Relaxed surfaces of Zr3Ta8C7 (C2/m)

Miller indices refer to the conventional cell with roughly a = 13.8 Å, b = 3.2 Å, c = 13.0 Å, beta = 120.0°. A slab's termination, or an adsorbate's site, needn't be the most stable one. Unless it was free, the lattice is the bulk crystal's, which may come from another functional.

A (30-2) slab (35 C, 40 Ta and 15 Zr atoms), relaxed in r2SCAN:
90
Lattice="3.1973 0 0 0 35.7475 0 0 0 23.7859" pbc="T T F"
C 0 3.141 7.115
Ta 1.599 1.769 7.309
Zr 1.599 5.003 7.386
C 0 25.73 7.439
C 0 6.711 7.529
C 0 12.775 7.505
Ta 1.599 27.077 7.545
C 0 32.365 7.516
Zr 1.599 14.601 7.614
C 0 16.369 7.654
Ta 1.599 30.922 7.676
Ta 1.599 11.412 7.789
C 0 22.281 7.821
Zr 1.599 24.01 7.889
Ta 1.599 33.787 7.907
Ta 1.599 8.041 8.011
Ta 1.599 20.945 8.081
Ta 1.599 17.71 8.17
C 1.599 1.515 9.34
Ta 0 35.729 9.392
Zr 0 3.218 9.506
C 1.599 4.859 9.587
C 1.599 27.335 9.584
Ta 0 25.837 9.745
Zr 0 29.051 9.676
C 1.599 30.698 9.734
Ta 0 6.356 9.837
Ta 0 9.774 9.792
C 1.599 14.55 9.837
Ta 0 32.248 9.845
C 1.599 11.263 9.883
Zr 0 12.904 9.943
Ta 0 15.998 9.898
Ta 0 19.443 10.114
C 1.599 20.945 10.193
Ta 0 22.453 10.169
Ta 1.599 34.065 11.466
C 0 35.566 11.529
Zr 1.599 1.474 11.638
Ta 1.599 8.046 11.745
C 0 3.12 11.75
Ta 1.599 4.602 11.751
C 0 9.567 11.893
Ta 1.599 24.263 11.897
C 0 25.772 11.883
Zr 1.599 27.441 11.893
C 0 29.11 11.903
Ta 1.599 30.619 11.889
Ta 1.599 11.087 12.041
Ta 1.599 14.532 12.035
C 0 16.013 12.036
Zr 1.599 17.66 12.148
C 0 19.315 12.257
Ta 1.599 20.817 12.32
Ta 0 32.429 13.617
C 1.599 33.936 13.593
Ta 0 35.438 13.672
Zr 0 6.229 13.843
Ta 0 3.136 13.888
C 1.599 4.583 13.949
C 1.599 7.871 13.903
Ta 0 12.777 13.948
Ta 0 22.634 13.941
Ta 0 9.359 13.994
Ta 0 29.044 14.041
C 1.599 24.183 14.052
Zr 0 25.831 14.11
C 1.599 14.275 14.198
C 1.599 27.546 14.202
Zr 0 15.916 14.28
C 1.599 17.619 14.445
Ta 0 19.153 14.394
Ta 1.599 1.424 15.616
Ta 1.599 33.937 15.704
Ta 1.599 11.093 15.775
Ta 1.599 21.094 15.879
Zr 1.599 30.872 15.897
Ta 1.599 7.722 15.997
C 0 32.6 15.965
C 0 2.764 16.132
Ta 1.599 23.959 16.11
Zr 1.599 4.533 16.172
Ta 1.599 27.804 16.241
C 0 6.359 16.281
C 0 12.422 16.257
C 0 22.516 16.27
C 0 29.151 16.347
Zr 1.599 14.131 16.4
Ta 1.599 17.365 16.477
C 0 15.992 16.671

A (100) slab (14 C, 16 Ta and 6 Zr atoms), relaxed in r2SCAN:
36
Lattice="3.1973 0 0 0 13.1079 0 0 0 26.0683" pbc="T T F"
Ta 0 10.033 7.41
Ta 1.599 7.326 8.111
C 1.599 11.246 8.062
Ta 0 4.779 8.765
C 0 8.538 8.86
Ta 1.599 2.252 9.278
Zr 0 12.587 9.341
C 1.599 5.854 9.672
Zr 1.599 9.865 9.992
C 0 3.277 10.292
C 1.599 0.66 10.636
Zr 0 7.121 10.768
C 0 11.17 11.065
Ta 1.599 4.367 11.351
C 1.599 8.481 11.746
Ta 0 1.704 11.789
Ta 1.599 12.226 12.126
Ta 0 9.657 12.601
Ta 1.599 7.22 13.467
Ta 0 4.651 13.942
Ta 1.599 2.066 14.28
C 0 8.397 14.322
Ta 0 12.511 14.718
C 1.599 5.707 15.003
Zr 1.599 9.756 15.3
C 0 3.11 15.432
C 1.599 0.492 15.776
Zr 0 7.013 16.077
C 0 11.023 16.396
Zr 1.599 4.291 16.728
Ta 0 1.517 16.791
C 1.599 8.339 17.208
Ta 1.599 12.099 17.304
C 0 5.631 18.007
Ta 0 9.552 17.958
Ta 1.599 6.844 18.659

A (40-3) slab (28 C, 32 Ta and 12 Zr atoms), relaxed in r2SCAN with the first 27 atoms held:
72
Lattice="3.1973 0 0 1.5986 24.443 0 0 0 27.2924" pbc="T T F"
Ta 3.197 7.435 11.6
C 1.599 5.958 11.677
Zr 3.197 4.228 11.82
Ta 3.197 1.02 12.039
C 1.599 2.497 11.963
Ta 1.599 22.159 12.426
C 3.197 20.687 12.544
Zr 1.599 19.009 12.606
C 3.197 17.3 12.766
Ta 1.599 15.839 12.979
Ta 1.599 12.367 13.329
C 3.197 10.867 13.4
Ta 1.599 9.367 13.471
Ta 1.599 5.894 13.821
C 3.197 4.434 14.035
Zr 1.599 2.725 14.194
C 3.197 1.047 14.256
Ta 3.197 24.018 14.375
C 1.599 19.236 14.837
Ta 3.197 20.713 14.761
Zr 3.197 17.506 14.98
C 1.599 15.776 15.123
Ta 3.197 14.299 15.2
Ta 3.197 10.994 15.586
C 1.599 9.522 15.705
Zr 3.197 7.845 15.767
C 1.599 6.135 15.926
C 1.599 2.211 7.513
Ta 3.197 3.555 7.506
Zr 3.197 0.555 8.012
C 3.197 23.263 7.956
Ta 1.599 21.94 8.276
C 3.197 17.147 8.389
Zr 1.599 15.375 8.554
C 3.197 13.545 8.652
Ta 1.599 18.538 8.751
Ta 1.599 12.223 9.086
C 3.197 7.545 9.346
Zr 1.599 5.815 9.394
C 3.197 4.012 9.503
Ta 1.599 8.941 9.643
Ta 1.599 2.523 9.793
C 1.599 22.062 10.334
Ta 3.197 23.597 10.282
Ta 3.197 20.551 10.388
Ta 3.197 17.016 10.653
C 1.599 15.577 10.778
Zr 3.197 13.949 11.056
C 1.599 12.306 11.18
Ta 3.197 10.801 11.271
Ta 3.197 4.707 16.123
Ta 3.197 1.14 16.411
C 3.197 24.069 16.468
Ta 1.599 22.542 16.558
Ta 1.599 19.256 17.023
Ta 1.599 12.85 17.286
C 3.197 14.41 17.338
Zr 1.599 16.048 17.309
C 3.197 17.778 17.265
Ta 1.599 9.409 17.864
Ta 1.599 3.131 18.005
Zr 1.599 6.288 18.203
C 3.197 8.01 18.174
C 3.197 4.498 18.372
Ta 3.197 24.188 18.536
Zr 3.197 21.137 18.891
C 1.599 22.875 18.898
Ta 3.197 11.476 19.23
Ta 3.197 18.097 19.3
C 1.599 19.441 19.349
Ta 3.197 14.339 19.397
C 1.599 12.92 19.609

A (20-1) slab (14 C, 16 Ta and 6 Zr atoms), relaxed in r2SCAN with the first 14 atoms held:
36
Lattice="3.1973 0 0 1.5986 11.6033 0 0 0 27.7873" pbc="T T F"
C 1.599 6.27 11.491
Ta 3.197 7.733 11.831
Ta 3.197 11.169 12.441
C 3.197 1.029 12.633
Zr 1.599 2.717 12.945
C 3.197 4.349 13.342
Ta 1.599 5.797 13.629
Ta 1.599 9.082 14.158
C 3.197 10.524 14.487
Zr 3.197 0.624 14.82
C 1.599 2.328 15.154
Ta 3.197 3.77 15.483
Ta 3.197 7.055 16.011
C 1.599 8.503 16.298
Ta 3.197 8.795 7.7
C 1.599 10.187 7.667
Zr 1.599 0.326 8.065
C 3.197 2.064 8.396
Ta 1.599 3.294 9.131
Ta 1.599 6.734 9.426
C 3.197 8.163 9.692
Zr 1.599 9.833 10.076
C 3.197 11.489 10.258
Ta 3.197 1.313 10.526
Ta 3.197 4.795 11.2
Zr 3.197 10.144 16.674
C 3.197 0.228 17.079
Ta 1.599 1.707 17.25
Ta 1.599 5.078 17.7
C 3.197 6.593 18.085
Ta 1.599 8.027 18.391
Ta 1.599 11.544 19.114
C 1.599 1.225 19.518
Zr 3.197 2.993 19.511
C 1.599 4.629 20.01
Ta 3.197 5.983 20.062

A (40-1) slab (28 C, 32 Ta and 12 Zr atoms), relaxed in r2SCAN with the first 35 atoms held:
72
Lattice="3.1973 0 0 1.5986 23.8428 0 0 0 29.7759" pbc="T T F"
C 1.599 23.826 11.837
Ta 3.197 14.623 11.926
C 3.197 10.582 12.294
Zr 1.599 19.75 12.257
Ta 1.599 1.276 12.556
C 1.599 15.933 12.661
Ta 3.197 6.747 12.767
C 3.197 21.284 13.028
Zr 1.599 12.116 13.065
Ta 3.197 17.243 13.396
C 1.599 8.039 13.485
Ta 1.599 22.636 13.622
C 3.197 13.571 13.902
Ta 1.599 4.283 13.98
Zr 3.197 9.582 14.281
Ta 1.599 14.882 14.582
C 3.197 5.594 14.66
Ta 3.197 20.372 14.941
C 1.599 11.125 15.077
Ta 3.197 1.922 15.166
Zr 1.599 7.049 15.497
C 1.599 21.724 15.534
Ta 3.197 12.418 15.796
C 1.599 3.232 15.901
Ta 1.599 17.888 16.007
C 3.197 8.583 16.268
Zr 3.197 23.257 16.305
Ta 3.197 4.542 16.636
C 3.197 19.181 16.725
Ta 1.599 9.934 16.862
C 3.197 0.87 17.142
Ta 3.197 15.425 17.22
Zr 1.599 20.724 17.521
Ta 1.599 2.181 17.822
C 1.599 16.735 17.9
Ta 3.197 5.879 7.872
C 1.599 7.178 8.279
Ta 1.599 21.877 8.437
C 3.197 23.194 8.82
Ta 1.599 3.543 8.952
Zr 3.197 8.632 9.168
C 3.197 4.782 9.649
C 1.599 10.333 9.64
Ta 3.197 19.41 9.633
Zr 3.197 0.913 9.765
C 1.599 20.752 10.172
Ta 1.599 6.125 10.365
Ta 3.197 11.449 10.394
C 1.599 2.354 10.69
Ta 1.599 17.008 10.813
Zr 3.197 22.292 11.022
C 3.197 18.279 11.448
Ta 3.197 3.654 11.494
Ta 1.599 9.237 11.675
Ta 3.197 7.686 18.207
Ta 1.599 13.023 18.318
C 3.197 22.251 18.385
Zr 3.197 18.231 18.801
C 1.599 8.964 18.855
Ta 1.599 23.586 18.946
Ta 1.599 5.385 19.024
C 3.197 14.359 19.083
Zr 3.197 10.496 19.472
Ta 1.599 15.635 19.728
C 1.599 19.799 19.731
C 3.197 6.375 20.056
Ta 3.197 21.112 20.113
C 1.599 11.983 20.261
Zr 1.599 7.943 20.851
Ta 3.197 13.253 20.884
C 3.197 9.511 21.7
Ta 1.599 10.869 22.027

A (10-1) slab (14 C, 16 Ta and 6 Zr atoms), relaxed in r2SCAN with the first 14 atoms held:
36
Lattice="3.1973 0 0 0 13.6494 0 0 0 25.715" pbc="T T F"
C 1.599 8.69 11.059
Ta 1.599 1.658 11.182
C 0 0.215 11.599
Zr 0 7.04 11.599
Ta 1.599 12.422 12.016
C 1.599 5.39 12.139
Ta 0 3.971 12.555
Ta 1.599 9.125 13.16
Ta 0 0.846 13.696
C 0 7.754 13.706
C 1.599 13.09 14.152
Zr 1.599 6.128 14.257
Zr 0 11.473 14.601
C 0 4.51 14.706
Ta 0 5.502 7.542
C 1.599 4.2 7.846
C 0 9.737 8.587
Ta 1.599 11.146 8.64
Zr 0 2.671 8.691
Zr 1.599 8.079 8.923
C 1.599 1.053 8.998
C 0 6.341 9.4
Ta 0 13.383 9.53
Ta 1.599 4.952 10.008
Ta 0 10.167 10.867
Ta 1.599 3.001 14.93
C 1.599 9.927 15.208
Ta 0 8.538 15.656
Ta 1.599 13.441 16.28
Ta 0 4.928 16.776
C 0 12.172 16.942
Ta 0 2.046 17.15
C 1.599 3.511 17.207
Zr 1.599 10.516 17.38
Ta 1.599 7.375 17.719
C 0 8.791 17.879
